Relaxed structures from a DFT study of these cases:
- a 2-atom Zn cluster on bare AlN(10-10)
- a single Zn adatom on bare AlN(10-10)
- a 3-atom Zn cluster on bare AlN(10-10)
- a 4-atom Zn cluster on bare AlN(10-10)
- a 5-atom Zn cluster on bare AlN(10-10)
- a 6-atom Zn cluster on bare AlN(10-10)

They can include metastable forms and reference structures, such as a clean host or a free molecule. Learned potentials proposed many of the starting structures, and made any amorphous part.

A slab (Al48N48Zn5), relaxed in rev-vdW-DF2 with the first 48 atoms held:
101
Lattice="10.556 0 0 -4.6852 8.7729 0 0 0 27.4" pbc="T T F"
N 8.3 0.931 2
N 0.482 2.393 2
N 3.22 3.856 2
N 5.958 5.318 2
N -1.861 6.78 2
N 0.877 8.242 2
Al 1.306 0.851 2.201
Al 4.044 2.313 2.201
Al 6.782 3.775 2.201
Al -1.037 5.237 2.201
Al 1.701 6.699 2.201
Al 4.439 8.161 2.201
Al 6.656 0.716 2.763
N 3.024 0.928 2.84
Al -1.162 2.178 2.763
N 5.762 2.39 2.84
Al 1.576 3.64 2.763
N -2.057 3.853 2.84
Al 4.313 5.102 2.763
N 0.681 5.315 2.84
Al -3.505 6.564 2.763
N 3.419 6.777 2.84
Al -0.767 8.026 2.763
N -4.399 8.239 2.84
N 6.92 0.221 4.64
N -0.898 1.683 4.64
N 1.84 3.146 4.64
N 4.577 4.608 4.64
N -3.241 6.07 4.64
N -0.503 7.532 4.64
Al -0.01 0.019 4.68
Al 2.728 1.482 4.68
Al 5.466 2.944 4.68
Al -2.352 4.406 4.68
Al 0.386 5.868 4.68
Al 3.124 7.33 4.68
Al 5.277 0.003 5.512
N 1.644 0.218 5.535
Al 8.015 1.465 5.512
N 4.381 1.681 5.535
Al 0.197 2.927 5.512
N 7.119 3.143 5.535
Al 2.935 4.389 5.512
N -0.699 4.605 5.535
Al 5.672 5.852 5.512
N 2.039 6.067 5.535
Al -2.146 7.314 5.512
N 4.776 7.529 5.535
N 8.291 0.952 7.325
Al 4.096 2.193 7.348
N 0.462 2.416 7.344
Al 6.847 3.663 7.348
N 3.201 3.869 7.322
N 5.947 5.34 7.334
Al 1.755 6.589 7.346
N -1.862 6.809 7.348
Al 4.5 8.052 7.347
N 0.866 8.264 7.323
Al 1.37 0.74 7.365
Al -0.97 5.121 7.362
Al 6.641 0.743 8.211
Al 9.363 2.197 8.236
N 5.747 2.415 8.217
Al 1.564 3.673 8.228
Al 4.284 5.115 8.201
Al -3.517 6.595 8.206
N 3.41 6.792 8.227
Al -0.759 8.069 8.242
N 3.014 0.957 8.259
N 8.482 3.878 8.254
N 0.674 5.352 8.255
N 6.135 8.262 8.258
N 6.932 0.193 9.986
Al 5.469 2.907 10.032
N 1.843 3.136 10.041
N 4.559 4.584 10.015
Al 3.126 7.295 10.034
Al 0.021 0.006 10.117
Al 2.744 1.46 10.128
N 9.636 1.653 10.088
Al -2.316 4.368 10.117
Al 0.394 5.836 10.115
N -3.22 6.048 10.064
N -0.461 7.539 10.09
Al 0.143 3.024 10.73
Al 5.626 5.885 10.712
Al -2.18 7.431 10.725
N 1.652 0.204 10.926
Al 7.945 1.475 10.94
N 4.398 1.694 10.938
N 7.104 3.136 10.894
N -0.686 4.59 10.926
N 2.058 6.049 10.94
N 4.794 7.478 10.929
Al 5.302 0.089 10.966
Al 2.908 4.393 10.997
Zn 4.039 3.022 12.731
Zn 1.855 6.931 12.731
Zn 4.245 8.021 12.83
Zn 6.516 2.941 12.901
Zn 6.855 0.513 13.186

A slab (Al48N48Zn5), relaxed in PBEsol with the first 48 atoms held:
101
Lattice="10.556 0 0 -4.6852 8.7729 0 0 0 27.4" pbc="T T F"
N 8.3 0.931 2
N 0.482 2.393 2
N 3.22 3.856 2
N 5.958 5.318 2
N -1.861 6.78 2
N 0.877 8.242 2
Al 1.306 0.851 2.201
Al 4.044 2.313 2.201
Al 6.782 3.775 2.201
Al -1.037 5.237 2.201
Al 1.701 6.699 2.201
Al 4.439 8.161 2.201
Al 6.656 0.716 2.763
N 3.024 0.928 2.84
Al -1.162 2.178 2.763
N 5.762 2.39 2.84
Al 1.576 3.64 2.763
N -2.057 3.853 2.84
Al 4.313 5.102 2.763
N 0.681 5.315 2.84
Al -3.505 6.564 2.763
N 3.419 6.777 2.84
Al -0.767 8.026 2.763
N -4.399 8.239 2.84
N 6.92 0.221 4.64
N -0.898 1.683 4.64
N 1.84 3.146 4.64
N 4.577 4.608 4.64
N -3.241 6.07 4.64
N -0.503 7.532 4.64
Al -0.01 0.019 4.68
Al 2.728 1.482 4.68
Al 5.466 2.944 4.68
Al -2.352 4.406 4.68
Al 0.386 5.868 4.68
Al 3.124 7.33 4.68
Al 5.277 0.003 5.512
N 1.644 0.218 5.535
Al 8.015 1.465 5.512
N 4.381 1.681 5.535
Al 0.197 2.927 5.512
N 7.119 3.143 5.535
Al 2.935 4.389 5.512
N -0.699 4.605 5.535
Al 5.672 5.852 5.512
N 2.039 6.067 5.535
Al -2.146 7.314 5.512
N 4.776 7.529 5.535
N 8.3 0.955 7.317
Al 4.1 2.203 7.343
N 0.471 2.421 7.349
Al 6.842 3.667 7.34
N 3.205 3.873 7.319
N 5.946 5.336 7.317
Al 1.754 6.581 7.34
N -1.881 6.797 7.34
Al 4.509 8.053 7.336
N 0.864 8.264 7.326
Al 1.371 0.742 7.357
Al -0.978 5.115 7.358
Al 6.658 0.749 8.182
Al 9.367 2.199 8.229
N 5.752 2.408 8.222
Al 1.573 3.682 8.226
N 8.472 3.87 8.244
Al 4.294 5.133 8.192
N 0.663 5.344 8.238
Al 7.015 6.581 8.217
N 3.408 6.805 8.185
Al -0.783 8.053 8.197
N -4.411 8.266 8.233
N 3.023 0.962 8.257
N 6.939 0.229 9.984
Al 5.499 2.914 10.03
N 4.585 4.575 9.971
Al 3.123 7.296 9.998
N -0.499 7.515 10.048
Al 0.016 0 10.082
Al 2.731 1.45 10.114
N 9.65 1.664 10.062
N 1.878 3.147 10.077
Al -2.32 4.363 10.095
Al 0.411 5.829 10.113
N 7.298 6.026 10.055
Al 5.272 0.067 10.702
Al 0.143 3.037 10.695
Al -2.225 7.408 10.68
N 4.772 7.506 10.84
N 1.65 0.2 10.904
Al 2.923 4.525 10.876
N -0.693 4.59 10.901
Al 5.598 5.875 10.885
N 2.051 6.109 10.867
Al 8 1.45 10.99
N 4.417 1.652 10.972
N 7.134 3.099 10.951
Zn 4.095 2.867 12.594
Zn 6.437 4.017 12.588
Zn 3.929 8.263 12.576
Zn 4.124 5.593 13.272
Zn 5.068 3.967 14.763

A slab (Al48N48Zn5), relaxed in rev-vdW-DF2 with the first 48 atoms held:
101
Lattice="10.556 0 0 -4.6852 8.7729 0 0 0 27.4" pbc="T T F"
N 8.3 0.931 2
N 0.482 2.393 2
N 3.22 3.856 2
N 5.958 5.318 2
N -1.861 6.78 2
N 0.877 8.242 2
Al 1.306 0.851 2.201
Al 4.044 2.313 2.201
Al 6.782 3.775 2.201
Al -1.037 5.237 2.201
Al 1.701 6.699 2.201
Al 4.439 8.161 2.201
Al 6.656 0.716 2.763
N 3.024 0.928 2.84
Al -1.162 2.178 2.763
N 5.762 2.39 2.84
Al 1.576 3.64 2.763
N -2.057 3.853 2.84
Al 4.313 5.102 2.763
N 0.681 5.315 2.84
Al -3.505 6.564 2.763
N 3.419 6.777 2.84
Al -0.767 8.026 2.763
N -4.399 8.239 2.84
N 6.92 0.221 4.64
N -0.898 1.683 4.64
N 1.84 3.146 4.64
N 4.577 4.608 4.64
N -3.241 6.07 4.64
N -0.503 7.532 4.64
Al -0.01 0.019 4.68
Al 2.728 1.482 4.68
Al 5.466 2.944 4.68
Al -2.352 4.406 4.68
Al 0.386 5.868 4.68
Al 3.124 7.33 4.68
Al 5.277 0.003 5.512
N 1.644 0.218 5.535
Al 8.015 1.465 5.512
N 4.381 1.681 5.535
Al 0.197 2.927 5.512
N 7.119 3.143 5.535
Al 2.935 4.389 5.512
N -0.699 4.605 5.535
Al 5.672 5.852 5.512
N 2.039 6.067 5.535
Al -2.146 7.314 5.512
N 4.776 7.529 5.535
N 8.299 0.955 7.323
Al 4.101 2.202 7.35
Al 6.842 3.665 7.347
N 3.207 3.873 7.328
N 5.944 5.335 7.325
Al 1.757 6.579 7.349
N -1.88 6.796 7.342
Al 4.508 8.051 7.344
N 0.864 8.264 7.332
Al 1.371 0.739 7.363
N 0.473 2.419 7.35
Al -0.977 5.113 7.363
Al 6.658 0.747 8.198
Al 9.371 2.198 8.235
N 5.752 2.408 8.237
Al 1.573 3.679 8.235
Al 4.295 5.13 8.213
N 0.664 5.342 8.248
Al 7.018 6.581 8.227
N 3.41 6.804 8.207
Al -0.783 8.05 8.207
N -4.411 8.264 8.244
N 3.024 0.959 8.265
N 8.473 3.868 8.253
N 6.943 0.228 10.008
N 4.584 4.58 10.008
Al 3.129 7.295 10.029
Al 2.732 1.447 10.128
N 9.652 1.664 10.072
Al 5.496 2.914 10.052
N 1.876 3.143 10.09
Al -2.322 4.365 10.108
Al 0.409 5.828 10.13
N 7.3 6.03 10.068
N -0.5 7.511 10.061
Al -4.67 8.77 10.099
Al 5.272 0.06 10.726
Al 0.146 3.03 10.729
Al -2.22 7.403 10.718
N 1.651 0.197 10.923
Al 2.916 4.518 10.903
N -0.694 4.585 10.917
Al 5.605 5.884 10.912
N 2.049 6.102 10.886
N 4.773 7.509 10.873
Al 7.999 1.465 10.992
N 4.417 1.647 10.978
N 7.131 3.102 10.959
Zn 4.048 2.84 12.675
Zn 6.47 4.05 12.656
Zn 3.96 8.349 12.659
Zn 4.093 5.639 13.412
Zn 5.093 3.943 14.915

A slab (Al48N48Zn6), relaxed in r2SCAN+rVV10 with the first 48 atoms held:
102
Lattice="10.556 0 0 -4.6852 8.7729 0 0 0 27.4" pbc="T T F"
N 8.3 0.931 2
N 0.482 2.393 2
N 3.22 3.856 2
N 5.958 5.318 2
N -1.861 6.78 2
N 0.877 8.242 2
Al 1.306 0.851 2.201
Al 4.044 2.313 2.201
Al 6.782 3.775 2.201
Al -1.037 5.237 2.201
Al 1.701 6.699 2.201
Al 4.439 8.161 2.201
Al 6.656 0.716 2.763
N 3.024 0.928 2.84
Al -1.162 2.178 2.763
N 5.762 2.39 2.84
Al 1.576 3.64 2.763
N -2.057 3.853 2.84
Al 4.313 5.102 2.763
N 0.681 5.315 2.84
Al -3.505 6.564 2.763
N 3.419 6.777 2.84
Al -0.767 8.026 2.763
N -4.399 8.239 2.84
N 6.92 0.221 4.64
N -0.898 1.683 4.64
N 1.84 3.146 4.64
N 4.577 4.608 4.64
N -3.241 6.07 4.64
N -0.503 7.532 4.64
Al -0.01 0.019 4.68
Al 2.728 1.482 4.68
Al 5.466 2.944 4.68
Al -2.352 4.406 4.68
Al 0.386 5.868 4.68
Al 3.124 7.33 4.68
Al 5.277 0.003 5.512
N 1.644 0.218 5.535
Al 8.015 1.465 5.512
N 4.381 1.681 5.535
Al 0.197 2.927 5.512
N 7.119 3.143 5.535
Al 2.935 4.389 5.512
N -0.699 4.605 5.535
Al 5.672 5.852 5.512
N 2.039 6.067 5.535
Al -2.146 7.314 5.512
N 4.776 7.529 5.535
N 8.307 0.96 7.318
Al 4.095 2.205 7.33
N 0.47 2.417 7.33
Al 6.846 3.669 7.333
N 3.204 3.874 7.312
N 5.945 5.335 7.314
Al 1.758 6.584 7.333
N -1.885 6.794 7.338
Al 4.509 8.059 7.335
N 0.87 8.265 7.323
Al 1.359 0.739 7.351
Al -0.98 5.115 7.351
Al 6.667 0.753 8.174
N 3.021 0.952 8.224
Al -1.171 2.21 8.238
N 5.752 2.405 8.2
Al 1.56 3.675 8.209
N 8.472 3.873 8.232
Al 4.294 5.129 8.181
N 0.67 5.346 8.218
Al 7.008 6.583 8.216
N 3.411 6.803 8.193
Al -0.784 8.053 8.175
N 6.136 8.263 8.243
N 6.954 0.228 9.981
N -0.883 1.69 10.047
Al 5.489 2.923 9.99
N 1.866 3.144 10.012
N 4.587 4.58 9.959
Al 3.151 7.314 9.991
N -0.488 7.505 10.023
Al 0.003 0.009 10.108
Al 2.71 1.451 10.059
Al -2.316 4.374 10.078
Al 0.389 5.81 10.069
N 7.285 6.029 10.051
Al 5.274 0.065 10.649
Al -2.21 7.391 10.668
N 2.051 6.081 10.837
N 1.672 0.18 10.863
N 4.412 1.637 10.877
Al 0.174 3.01 10.875
N 7.116 3.112 10.903
Al 2.929 4.444 10.851
N -0.695 4.593 10.86
Al 5.593 5.872 10.893
N 4.761 7.506 10.911
Al 8.029 1.495 10.958
Zn 6.397 3.821 12.585
Zn 3.865 8.503 12.63
Zn 4.234 2.288 12.759
Zn 2.589 6.396 12.783
Zn 1.627 2.709 13.023
Zn 4.227 4.671 13.191

A slab (Al48N48Zn6), relaxed in r2SCAN+rVV10 with the first 48 atoms held:
102
Lattice="10.556 0 0 -4.6852 8.7729 0 0 0 27.4" pbc="T T F"
N 8.3 0.931 2
N 0.482 2.393 2
N 3.22 3.856 2
N 5.958 5.318 2
N -1.861 6.78 2
N 0.877 8.242 2
Al 1.306 0.851 2.201
Al 4.044 2.313 2.201
Al 6.782 3.775 2.201
Al -1.037 5.237 2.201
Al 1.701 6.699 2.201
Al 4.439 8.161 2.201
Al 6.656 0.716 2.763
N 3.024 0.928 2.84
Al -1.162 2.178 2.763
N 5.762 2.39 2.84
Al 1.576 3.64 2.763
N -2.057 3.853 2.84
Al 4.313 5.102 2.763
N 0.681 5.315 2.84
Al -3.505 6.564 2.763
N 3.419 6.777 2.84
Al -0.767 8.026 2.763
N -4.399 8.239 2.84
N 6.92 0.221 4.64
N -0.898 1.683 4.64
N 1.84 3.146 4.64
N 4.577 4.608 4.64
N -3.241 6.07 4.64
N -0.503 7.532 4.64
Al -0.01 0.019 4.68
Al 2.728 1.482 4.68
Al 5.466 2.944 4.68
Al -2.352 4.406 4.68
Al 0.386 5.868 4.68
Al 3.124 7.33 4.68
Al 5.277 0.003 5.512
N 1.644 0.218 5.535
Al 8.015 1.465 5.512
N 4.381 1.681 5.535
Al 0.197 2.927 5.512
N 7.119 3.143 5.535
Al 2.935 4.389 5.512
N -0.699 4.605 5.535
Al 5.672 5.852 5.512
N 2.039 6.067 5.535
Al -2.146 7.314 5.512
N 4.776 7.529 5.535
Al 1.371 0.747 7.33
N 8.291 0.954 7.32
Al 4.109 2.201 7.349
N 0.469 2.413 7.32
Al 6.84 3.663 7.336
N 3.207 3.878 7.337
Al -0.976 5.127 7.336
N 5.945 5.334 7.313
Al 1.757 6.583 7.349
N -1.867 6.799 7.313
Al 4.489 8.05 7.33
N 0.866 8.265 7.337
Al 6.655 0.755 8.206
N 3.009 0.951 8.219
Al -1.175 2.201 8.212
N 5.76 2.425 8.237
Al 1.544 3.663 8.207
N -2.065 3.867 8.21
Al 4.309 5.138 8.202
N 0.653 5.335 8.236
Al -3.521 6.595 8.172
N 3.408 6.803 8.219
Al -0.793 8.049 8.203
N -4.413 8.265 8.184
N -3.223 6.037 9.944
Al -0.006 0.013 9.975
N 6.935 0.218 10.024
N -0.906 1.698 10.016
N 1.833 3.133 10.026
Al -2.325 4.355 10.009
N 4.612 4.595 10.043
N -0.511 7.498 10.045
Al 2.752 1.464 10.063
Al 5.477 2.898 10.085
Al 0.417 5.834 10.084
Al 3.124 7.3 10.063
Al 5.223 0.1 10.674
Al 2.885 4.489 10.673
N 1.636 0.19 10.826
Al 5.682 5.929 10.831
Al -2.216 7.349 10.832
N 4.804 7.519 10.825
N 4.389 1.652 10.865
N 7.144 3.124 10.94
N -0.697 4.575 10.941
N 2.057 6.045 10.865
Al 8.014 1.474 10.96
Al 0.189 2.933 10.961
Zn 0.927 1.096 12.583
Zn 6.786 4.24 12.555
Zn -1.425 5.495 12.554
Zn 4.445 8.606 12.585
Zn -3.723 6.97 13.21
Zn -2.836 5.319 14.725

A slab (Al48N48Zn6), relaxed in r2SCAN+rVV10 with the first 48 atoms held:
102
Lattice="10.556 0 0 -4.6852 8.7729 0 0 0 27.4" pbc="T T F"
N 8.3 0.931 2
N 0.482 2.393 2
N 3.22 3.856 2
N 5.958 5.318 2
N -1.861 6.78 2
N 0.877 8.242 2
Al 1.306 0.851 2.201
Al 4.044 2.313 2.201
Al 6.782 3.775 2.201
Al -1.037 5.237 2.201
Al 1.701 6.699 2.201
Al 4.439 8.161 2.201
Al 6.656 0.716 2.763
N 3.024 0.928 2.84
Al -1.162 2.178 2.763
N 5.762 2.39 2.84
Al 1.576 3.64 2.763
N -2.057 3.853 2.84
Al 4.313 5.102 2.763
N 0.681 5.315 2.84
Al -3.505 6.564 2.763
N 3.419 6.777 2.84
Al -0.767 8.026 2.763
N -4.399 8.239 2.84
N 6.92 0.221 4.64
N -0.898 1.683 4.64
N 1.84 3.146 4.64
N 4.577 4.608 4.64
N -3.241 6.07 4.64
N -0.503 7.532 4.64
Al -0.01 0.019 4.68
Al 2.728 1.482 4.68
Al 5.466 2.944 4.68
Al -2.352 4.406 4.68
Al 0.386 5.868 4.68
Al 3.124 7.33 4.68
Al 5.277 0.003 5.512
N 1.644 0.218 5.535
Al 8.015 1.465 5.512
N 4.381 1.681 5.535
Al 0.197 2.927 5.512
N 7.119 3.143 5.535
Al 2.935 4.389 5.512
N -0.699 4.605 5.535
Al 5.672 5.852 5.512
N 2.039 6.067 5.535
Al -2.146 7.314 5.512
N 4.776 7.529 5.535
Al 1.364 0.742 7.337
N 8.296 0.959 7.331
Al 4.101 2.208 7.331
N 0.472 2.413 7.313
Al 6.84 3.664 7.339
N 3.21 3.875 7.314
Al -0.982 5.122 7.338
N 5.935 5.336 7.338
Al 1.768 6.589 7.333
N -1.876 6.798 7.329
N 0.872 8.261 7.307
Al 4.5 8.049 7.354
Al 6.634 0.735 8.192
N 3.017 0.947 8.205
Al -1.155 2.213 8.208
N 5.747 2.414 8.215
Al 1.561 3.669 8.197
N 8.48 3.873 8.234
Al 4.27 5.126 8.22
N 0.668 5.337 8.187
Al 7.027 6.593 8.191
N 3.4 6.802 8.226
Al -0.765 8.063 8.184
N -4.401 8.27 8.241
N 6.917 0.213 9.992
Al 2.761 1.474 10.011
N -0.857 1.684 10.048
Al 5.464 2.91 10.028
N 1.849 3.121 9.961
Al 0.413 5.85 9.99
N -0.474 7.535 9.981
Al -2.333 4.367 10.071
N 4.558 4.579 10.051
N 7.307 6.034 10.052
Al 3.124 7.306 10.083
Al 5.866 8.763 10.095
Al 7.989 1.513 10.662
Al 5.574 5.958 10.713
Al -2.142 7.365 10.674
N -0.692 4.616 10.83
N 1.694 0.169 10.896
N 4.393 1.667 10.879
Al 0.22 2.995 10.914
N 7.137 3.09 10.903
N 2.02 6.057 10.877
N 4.771 7.527 10.867
Al 5.28 0.04 10.973
Al 2.849 4.408 10.957
Zn 1.115 7.051 12.623
Zn 1.769 0.977 12.736
Zn 3.93 2.544 12.722
Zn 6.271 3.335 12.783
Zn -0.121 4.944 12.798
Zn 1.669 3.319 13.089

A slab (Al48N48Zn6), relaxed in r2SCAN+rVV10 with the first 48 atoms held:
102
Lattice="10.556 0 0 -4.6852 8.7729 0 0 0 27.4" pbc="T T F"
N 8.3 0.931 2
N 0.482 2.393 2
N 3.22 3.856 2
N 5.958 5.318 2
N -1.861 6.78 2
N 0.877 8.242 2
Al 1.306 0.851 2.201
Al 4.044 2.313 2.201
Al 6.782 3.775 2.201
Al -1.037 5.237 2.201
Al 1.701 6.699 2.201
Al 4.439 8.161 2.201
Al 6.656 0.716 2.763
N 3.024 0.928 2.84
Al -1.162 2.178 2.763
N 5.762 2.39 2.84
Al 1.576 3.64 2.763
N -2.057 3.853 2.84
Al 4.313 5.102 2.763
N 0.681 5.315 2.84
Al -3.505 6.564 2.763
N 3.419 6.777 2.84
Al -0.767 8.026 2.763
N -4.399 8.239 2.84
N 6.92 0.221 4.64
N -0.898 1.683 4.64
N 1.84 3.146 4.64
N 4.577 4.608 4.64
N -3.241 6.07 4.64
N -0.503 7.532 4.64
Al -0.01 0.019 4.68
Al 2.728 1.482 4.68
Al 5.466 2.944 4.68
Al -2.352 4.406 4.68
Al 0.386 5.868 4.68
Al 3.124 7.33 4.68
Al 5.277 0.003 5.512
N 1.644 0.218 5.535
Al 8.015 1.465 5.512
N 4.381 1.681 5.535
Al 0.197 2.927 5.512
N 7.119 3.143 5.535
Al 2.935 4.389 5.512
N -0.699 4.605 5.535
Al 5.672 5.852 5.512
N 2.039 6.067 5.535
Al -2.146 7.314 5.512
N 4.776 7.529 5.535
N 8.308 0.961 7.319
Al 4.095 2.206 7.33
N 0.471 2.417 7.331
Al 6.846 3.669 7.332
N 3.203 3.874 7.312
N 5.946 5.336 7.312
Al 1.757 6.584 7.332
N -1.885 6.793 7.337
Al 4.509 8.059 7.335
N 0.869 8.265 7.322
Al 1.358 0.739 7.351
Al -0.98 5.114 7.351
Al 6.666 0.753 8.171
N 3.021 0.952 8.223
Al -1.169 2.21 8.242
N 5.752 2.405 8.199
Al 1.56 3.674 8.213
N 8.472 3.873 8.233
Al 4.295 5.13 8.176
N 0.671 5.346 8.219
Al 7.008 6.584 8.216
N 3.41 6.802 8.191
Al -0.785 8.052 8.174
N 6.135 8.263 8.243
N 4.591 4.583 9.949
N 6.951 0.226 9.976
Al 5.49 2.925 9.988
N 1.868 3.145 10.02
Al 3.148 7.315 9.987
N -0.489 7.504 10.021
Al 0.003 0.01 10.109
Al 2.708 1.45 10.058
N -0.881 1.69 10.057
Al -2.316 4.374 10.08
Al 0.388 5.809 10.068
N 7.285 6.029 10.054
Al 5.272 0.064 10.64
Al -2.212 7.393 10.666
Al 2.941 4.447 10.849
N 2.05 6.082 10.835
N 1.671 0.181 10.865
N 4.413 1.635 10.87
Al 0.177 3.015 10.883
N 7.114 3.113 10.903
N -0.696 4.596 10.865
Al 5.589 5.876 10.886
N 4.757 7.508 10.905
Al 8.023 1.492 10.959
Zn 6.403 3.815 12.592
Zn 3.845 8.494 12.627
Zn 4.204 2.302 12.738
Zn 2.576 6.382 12.781
Zn 1.633 2.742 13.069
Zn 4.232 4.672 13.17

A slab (Al48N48Zn6), relaxed in r2SCAN+rVV10 with the first 48 atoms held:
102
Lattice="10.556 0 0 -4.6852 8.7729 0 0 0 27.4" pbc="T T F"
N 8.3 0.931 2
N 0.482 2.393 2
N 3.22 3.856 2
N 5.958 5.318 2
N -1.861 6.78 2
N 0.877 8.242 2
Al 1.306 0.851 2.201
Al 4.044 2.313 2.201
Al 6.782 3.775 2.201
Al -1.037 5.237 2.201
Al 1.701 6.699 2.201
Al 4.439 8.161 2.201
Al 6.656 0.716 2.763
N 3.024 0.928 2.84
Al -1.162 2.178 2.763
N 5.762 2.39 2.84
Al 1.576 3.64 2.763
N -2.057 3.853 2.84
Al 4.313 5.102 2.763
N 0.681 5.315 2.84
Al -3.505 6.564 2.763
N 3.419 6.777 2.84
Al -0.767 8.026 2.763
N -4.399 8.239 2.84
N 6.92 0.221 4.64
N -0.898 1.683 4.64
N 1.84 3.146 4.64
N 4.577 4.608 4.64
N -3.241 6.07 4.64
N -0.503 7.532 4.64
Al -0.01 0.019 4.68
Al 2.728 1.482 4.68
Al 5.466 2.944 4.68
Al -2.352 4.406 4.68
Al 0.386 5.868 4.68
Al 3.124 7.33 4.68
Al 5.277 0.003 5.512
N 1.644 0.218 5.535
Al 8.015 1.465 5.512
N 4.381 1.681 5.535
Al 0.197 2.927 5.512
N 7.119 3.143 5.535
Al 2.935 4.389 5.512
N -0.699 4.605 5.535
Al 5.672 5.852 5.512
N 2.039 6.067 5.535
Al -2.146 7.314 5.512
N 4.776 7.529 5.535
Al 1.363 0.737 7.345
N 8.288 0.949 7.315
Al 4.099 2.199 7.332
N 0.462 2.414 7.337
Al 6.845 3.666 7.332
N 3.208 3.875 7.318
Al -0.974 5.126 7.345
N 5.948 5.338 7.318
Al 1.757 6.591 7.334
N -1.867 6.808 7.338
Al 4.498 8.055 7.334
N 0.869 8.262 7.315
Al 6.641 0.743 8.195
N 3.016 0.95 8.215
Al 9.358 2.191 8.217
N 5.749 2.414 8.195
Al 1.563 3.679 8.194
N 8.486 3.871 8.215
Al 4.3 5.128 8.194
N 0.673 5.352 8.231
Al 7.025 6.596 8.194
N 3.41 6.794 8.204
Al -0.758 8.063 8.217
N 6.131 8.266 8.231
N 6.931 0.199 9.969
Al 2.728 1.439 10.045
Al 5.478 2.92 9.994
N 1.844 3.128 10.009
Al -2.317 4.382 10.045
N 4.582 4.601 9.994
N -3.229 6.056 10.01
Al 3.138 7.303 9.997
Al 0.014 0.003 10.081
N 9.628 1.653 10.067
Al 0.386 5.84 10.081
N -0.461 7.54 10.068
Al 0.133 3.024 10.672
Al -2.191 7.421 10.673
Al 5.309 0.083 10.94
N 1.656 0.199 10.867
Al 7.931 1.483 10.938
N 4.385 1.683 10.856
N 7.115 3.14 10.855
Al 2.926 4.41 10.865
N -0.69 4.584 10.865
Al 5.66 5.87 10.867
N 2.065 6.033 10.887
N 4.79 7.488 10.888
Zn 3.839 2.683 12.529
Zn 6.581 4.145 12.529
Zn 1.949 6.837 12.695
Zn 4.185 8.046 12.692
Zn 6.809 0.416 13.115
Zn 5.734 2.429 14.157

A slab (Al48N48Zn6), relaxed in PBEsol with the first 48 atoms held:
102
Lattice="10.556 0 0 -4.6852 8.7729 0 0 0 27.4" pbc="T T F"
N 8.3 0.931 2
N 0.482 2.393 2
N 3.22 3.856 2
N 5.958 5.318 2
N -1.861 6.78 2
N 0.877 8.242 2
Al 1.306 0.851 2.201
Al 4.044 2.313 2.201
Al 6.782 3.775 2.201
Al -1.037 5.237 2.201
Al 1.701 6.699 2.201
Al 4.439 8.161 2.201
Al 6.656 0.716 2.763
N 3.024 0.928 2.84
Al -1.162 2.178 2.763
N 5.762 2.39 2.84
Al 1.576 3.64 2.763
N -2.057 3.853 2.84
Al 4.313 5.102 2.763
N 0.681 5.315 2.84
Al -3.505 6.564 2.763
N 3.419 6.777 2.84
Al -0.767 8.026 2.763
N -4.399 8.239 2.84
N 6.92 0.221 4.64
N -0.898 1.683 4.64
N 1.84 3.146 4.64
N 4.577 4.608 4.64
N -3.241 6.07 4.64
N -0.503 7.532 4.64
Al -0.01 0.019 4.68
Al 2.728 1.482 4.68
Al 5.466 2.944 4.68
Al -2.352 4.406 4.68
Al 0.386 5.868 4.68
Al 3.124 7.33 4.68
Al 5.277 0.003 5.512
N 1.644 0.218 5.535
Al 8.015 1.465 5.512
N 4.381 1.681 5.535
Al 0.197 2.927 5.512
N 7.119 3.143 5.535
Al 2.935 4.389 5.512
N -0.699 4.605 5.535
Al 5.672 5.852 5.512
N 2.039 6.067 5.535
Al -2.146 7.314 5.512
N 4.776 7.529 5.535
Al 1.364 0.739 7.343
N 8.296 0.961 7.339
Al 4.103 2.212 7.335
N 0.471 2.414 7.317
Al 6.841 3.664 7.347
N 3.214 3.882 7.316
Al -0.987 5.123 7.343
N 5.936 5.336 7.338
Al 1.769 6.588 7.338
N -1.884 6.799 7.335
N 0.871 8.261 7.313
Al 4.5 8.048 7.359
Al 6.635 0.734 8.205
N 3.02 0.947 8.217
Al -1.155 2.211 8.224
N 5.747 2.414 8.23
Al 1.567 3.67 8.192
Al 4.282 5.133 8.241
N 0.664 5.338 8.204
Al 7.016 6.587 8.22
N 3.397 6.806 8.237
Al -0.768 8.057 8.19
N 8.482 3.875 8.256
N -4.404 8.275 8.254
N 6.911 0.209 10.012
Al 2.76 1.467 10.02
Al 5.47 2.916 10.042
N 1.86 3.123 9.956
Al 0.412 5.849 10.008
N -0.479 7.535 9.998
N -0.852 1.691 10.074
Al 8.216 4.369 10.095
N 4.557 4.588 10.056
N 7.299 6.036 10.066
Al 3.142 7.304 10.093
Al 5.858 8.75 10.11
Al 7.984 1.515 10.691
Al -2.157 7.364 10.686
N 1.686 0.178 10.926
N 4.394 1.668 10.916
Al 0.246 2.994 10.911
N 7.13 3.09 10.942
Al 2.864 4.41 10.948
N -0.688 4.613 10.883
Al 5.581 5.935 10.895
N 2.023 6.061 10.909
N 4.764 7.538 10.909
Al 5.277 0.03 10.982
Zn 6.188 4.013 12.604
Zn 1.181 7.034 12.61
Zn 1.704 1.039 12.735
Zn 3.879 2.522 12.673
Zn -0.109 4.959 12.818
Zn 1.708 3.402 13.145
